Relaxed structures: Pb(111) on HfN(110) (rock salt structure)

The metal film is strained to fit the substrate, and the learned potential PET-MAD placed it. DFT then relaxed the substrate's upper half and the film's two nearest planes, with the rest of the film rigid.

The interface (48 Hf, 48 N and 44 Pb atoms), relaxed in r2SCAN+rVV10:
140
Lattice="0 9.0301 0 -12.7705 0 0 0 0 30.5218" pbc="T T F"
Hf -9.579 0.004 5.5
Hf -6.387 0.004 5.5
Hf -3.194 0.004 5.5
Hf -0.002 0.004 5.5
Hf -9.579 4.519 5.5
Hf -6.387 4.519 5.5
Hf -3.194 4.519 5.5
Hf -0.002 4.519 5.5
N -9.579 2.262 5.567
N -6.387 2.262 5.567
N -3.194 2.262 5.567
N -0.002 2.262 5.567
N -9.579 6.777 5.567
N -6.387 6.777 5.567
N -3.194 6.777 5.567
N -0.002 6.777 5.567
N -11.175 0.005 7.036
N -7.983 0.005 7.036
N -4.79 0.005 7.036
N -1.598 0.005 7.036
Hf -11.176 2.262 6.962
Hf -7.983 2.262 6.962
Hf -4.791 2.262 6.962
Hf -1.598 2.262 6.962
N -11.175 4.52 7.036
N -7.983 4.52 7.036
N -4.79 4.52 7.036
N -1.598 4.52 7.036
Hf -11.176 6.777 6.962
Hf -7.983 6.777 6.962
Hf -4.791 6.777 6.962
Hf -1.598 6.777 6.962
Hf -9.578 0 8.647
Hf -6.385 0 8.647
Hf -3.193 0 8.647
Hf 0 0 8.647
N -9.578 2.257 8.647
N -6.385 2.257 8.647
N -3.193 2.257 8.647
N 0 2.257 8.647
Hf -9.578 4.515 8.647
Hf -6.385 4.515 8.647
Hf -3.193 4.515 8.647
Hf 0 4.515 8.647
N -9.578 6.772 8.647
N -6.385 6.772 8.647
N -3.193 6.772 8.647
N 0 6.772 8.647
N -4.795 0.003 10.248
N -1.59 0.002 10.248
N -4.794 4.516 10.247
N -1.591 4.515 10.246
N -11.172 0.002 10.259
N -7.984 0.002 10.26
Hf -11.171 2.253 10.289
Hf -7.984 2.255 10.29
Hf -4.791 2.253 10.285
Hf -1.594 2.252 10.285
N -11.182 4.515 10.252
N -7.973 4.516 10.252
Hf -11.172 6.778 10.289
Hf -7.984 6.778 10.29
Hf -4.791 6.78 10.285
Hf -1.594 6.78 10.284
Hf -12.765 0.001 11.931
Hf -9.578 0.001 11.946
Hf -6.392 0.003 11.934
Hf -3.193 0.001 11.906
N -12.769 2.26 11.892
N -9.581 2.263 11.904
N -6.389 2.26 11.894
N -3.19 2.258 11.886
Hf -9.578 4.516 11.931
Hf -6.373 4.518 11.94
Hf -3.192 4.516 11.888
Hf -0.012 4.515 11.941
N -12.764 6.77 11.891
N -9.575 6.768 11.902
N -6.388 6.773 11.892
N -3.195 6.774 11.881
N -11.172 0.001 13.335
N -7.986 -0.001 13.334
N -4.793 0.005 13.288
N -1.591 0.004 13.289
N -11.182 4.51 13.278
N -7.974 4.519 13.28
N -4.757 4.515 13.304
N -1.626 4.507 13.301
Hf -4.781 6.809 13.445
Hf -1.602 6.805 13.438
Hf -4.783 2.233 13.453
Hf -1.603 2.225 13.459
Hf -11.184 2.281 13.465
Hf -7.977 2.288 13.464
Hf -11.177 6.754 13.459
Hf -7.973 6.753 13.464
Pb -3.198 4.548 15.527
Pb -11.305 0.027 16.014
Pb -7.872 0.03 16.01
Pb -9.541 2.963 16.04
Pb -0.126 6.172 16.037
Pb -3.206 7.572 16.007
Pb -3.162 1.517 16.052
Pb -6.258 2.929 16.083
Pb -9.602 6.165 16.065
Pb -6.271 6.22 16.114
Pb -0.12 2.901 16.157
Pb -0.427 0.5 18.856
Pb -7.325 2.09 18.931
Pb -10.884 2.92 18.921
Pb -6.231 7.842 18.895
Pb -8.657 5.475 19.031
Pb -12.141 6.342 19.023
Pb -2.807 7.041 19.023
Pb -3.907 1.338 19.076
Pb -1.641 3.839 19.082
Pb -5.079 4.585 19.063
Pb -9.707 8.74 19.094
Pb -2.419 0.1 21.932
Pb -5.902 0.921 21.932
Pb -9.384 1.742 21.932
Pb -0.097 2.563 21.932
Pb -3.58 3.384 21.932
Pb -7.062 4.205 21.932
Pb -10.545 5.026 21.932
Pb -1.258 5.846 21.932
Pb -4.74 6.667 21.932
Pb -8.223 7.488 21.932
Pb -11.706 8.309 21.932
Pb -7.836 0.374 24.793
Pb -11.319 1.195 24.793
Pb -2.032 2.016 24.793
Pb -5.515 2.836 24.793
Pb -8.997 3.657 24.793
Pb -12.48 4.478 24.793
Pb -3.193 5.299 24.793
Pb -6.676 6.12 24.793
Pb -10.158 6.941 24.793
Pb -0.871 7.762 24.793
Pb -4.354 8.583 24.793

The strained film alone (44 Pb atoms), relaxed in r2SCAN+rVV10:
44
Lattice="0 9.0301 0 -12.7705 0 0 0 0 30.5218" pbc="T T F"
Pb -7.672 0.239 16.203
Pb -11.148 0.978 16.219
Pb -1.859 1.928 16.215
Pb -5.296 2.711 16.244
Pb -8.843 3.467 16.234
Pb -12.276 4.306 16.196
Pb -2.999 5.164 16.172
Pb -6.474 6.005 16.18
Pb -9.949 6.768 16.199
Pb -0.703 7.593 16.186
Pb -4.147 8.39 16.189
Pb -0.402 0.611 18.945
Pb -3.878 1.379 18.929
Pb -12.015 6.353 18.907
Pb -2.729 7.142 18.942
Pb -6.233 7.963 18.942
Pb -7.364 2.234 18.956
Pb -10.845 3.063 18.951
Pb -1.542 3.868 18.971
Pb -5.037 4.685 18.966
Pb -8.529 5.502 18.96
Pb -9.693 8.802 18.962
Pb -2.419 0.1 21.932
Pb -5.902 0.921 21.932
Pb -9.384 1.742 21.932
Pb -0.097 2.563 21.932
Pb -3.58 3.384 21.932
Pb -7.062 4.205 21.932
Pb -10.545 5.026 21.932
Pb -1.258 5.846 21.932
Pb -4.74 6.667 21.932
Pb -8.223 7.488 21.932
Pb -11.706 8.309 21.932
Pb -7.836 0.374 24.793
Pb -11.319 1.195 24.793
Pb -2.032 2.016 24.793
Pb -5.515 2.836 24.793
Pb -8.997 3.657 24.793
Pb -12.48 4.478 24.793
Pb -3.193 5.299 24.793
Pb -6.676 6.12 24.793
Pb -10.158 6.941 24.793
Pb -0.871 7.762 24.793
Pb -4.354 8.583 24.793

The substrate's slab alone (48 Hf and 48 N atoms), relaxed in r2SCAN+rVV10:
96
Lattice="0 9.0301 0 -12.7705 0 0 0 0 30.5218" pbc="T T F"
Hf -9.579 0.004 5.5
Hf -6.387 0.004 5.5
Hf -3.194 0.004 5.5
Hf -0.002 0.004 5.5
Hf -9.579 4.519 5.5
Hf -6.387 4.519 5.5
Hf -3.194 4.519 5.5
Hf -0.002 4.519 5.5
N -9.579 2.262 5.567
N -6.387 2.262 5.567
N -3.194 2.262 5.567
N -0.002 2.262 5.567
N -9.579 6.777 5.567
N -6.387 6.777 5.567
N -3.194 6.777 5.567
N -0.002 6.777 5.567
N -11.175 0.005 7.036
N -7.983 0.005 7.036
N -4.79 0.005 7.036
N -1.598 0.005 7.036
Hf -11.176 2.262 6.962
Hf -7.983 2.262 6.962
Hf -4.791 2.262 6.962
Hf -1.598 2.262 6.962
N -11.175 4.52 7.036
N -7.983 4.52 7.036
N -4.79 4.52 7.036
N -1.598 4.52 7.036
Hf -11.176 6.777 6.962
Hf -7.983 6.777 6.962
Hf -4.791 6.777 6.962
Hf -1.598 6.777 6.962
Hf -9.578 0 8.647
Hf -6.385 0 8.647
Hf -3.193 0 8.647
Hf 0 0 8.647
N -9.578 2.257 8.647
N -6.385 2.257 8.647
N -3.193 2.257 8.647
N 0 2.257 8.647
Hf -9.578 4.515 8.647
Hf -6.385 4.515 8.647
Hf -3.193 4.515 8.647
Hf 0 4.515 8.647
N -9.578 6.772 8.647
N -6.385 6.772 8.647
N -3.193 6.772 8.647
N 0 6.772 8.647
N -11.174 0 10.253
N -7.981 0 10.253
N -4.789 0 10.253
N -1.596 0 10.253
Hf -11.174 2.258 10.285
Hf -7.981 2.258 10.285
Hf -4.789 2.258 10.285
Hf -1.596 2.258 10.285
N -11.174 4.515 10.253
N -7.981 4.515 10.253
N -4.789 4.515 10.253
N -1.596 4.515 10.253
Hf -11.174 6.773 10.285
Hf -7.981 6.773 10.285
Hf -4.789 6.773 10.285
Hf -1.596 6.773 10.285
N -9.578 2.256 11.879
N -6.385 2.256 11.879
N -3.192 2.256 11.879
N 0 2.256 11.879
N -9.578 6.771 11.879
N -6.385 6.771 11.879
N -3.192 6.771 11.879
N 0 6.771 11.879
Hf -9.577 4.513 11.953
Hf -6.385 4.513 11.953
Hf -3.192 4.513 11.953
Hf 0.001 4.513 11.953
Hf -9.577 9.028 11.953
Hf -6.385 9.028 11.953
Hf -3.192 9.028 11.953
Hf 0.001 9.028 11.953
N -11.174 0 13.352
N -7.981 0 13.352
N -4.788 0 13.352
N -1.596 0 13.352
Hf -11.174 2.255 13.405
Hf -7.981 2.255 13.405
Hf -4.788 2.255 13.405
Hf -1.596 2.255 13.405
N -11.174 4.515 13.352
N -7.981 4.515 13.352
N -4.788 4.515 13.352
N -1.596 4.515 13.352
Hf -11.174 6.77 13.405
Hf -7.981 6.77 13.405
Hf -4.788 6.77 13.405
Hf -1.596 6.77 13.405

The strained film alone (44 Pb atoms), relaxed in r2SCAN+rVV10:
44
Lattice="0 9.0301 0 -12.7705 0 0 0 0 30.5218" pbc="T T F"
Pb -11.454 0.608 15.59
Pb -2.166 1.429 15.59
Pb -5.649 2.25 15.59
Pb -9.132 3.071 15.59
Pb -12.615 3.892 15.59
Pb -3.327 4.713 15.59
Pb -6.81 5.534 15.59
Pb -10.293 6.355 15.59
Pb -1.005 7.176 15.59
Pb -4.488 7.996 15.59
Pb -7.971 8.817 15.59
Pb -0.691 0.144 18.329
Pb -4.173 0.965 18.329
Pb -7.656 1.786 18.329
Pb -11.139 2.607 18.329
Pb -1.851 3.428 18.329
Pb -5.334 4.249 18.329
Pb -8.817 5.07 18.329
Pb -12.3 5.891 18.329
Pb -3.012 6.712 18.329
Pb -6.495 7.532 18.329
Pb -9.978 8.353 18.329
Pb -6.128 0.47 21.338
Pb -9.611 1.291 21.338
Pb -0.323 2.112 21.338
Pb -3.806 2.933 21.338
Pb -7.289 3.754 21.338
Pb -10.772 4.575 21.338
Pb -1.484 5.396 21.338
Pb -4.967 6.217 21.338
Pb -8.45 7.038 21.338
Pb -11.932 7.859 21.338
Pb -2.645 8.68 21.338
Pb -11.546 0.744 24.199
Pb -2.258 1.565 24.199
Pb -5.741 2.386 24.199
Pb -9.224 3.207 24.199
Pb -12.706 4.028 24.199
Pb -3.419 4.849 24.199
Pb -6.902 5.669 24.199
Pb -10.384 6.49 24.199
Pb -1.097 7.311 24.199
Pb -4.58 8.132 24.199
Pb -8.063 8.953 24.199
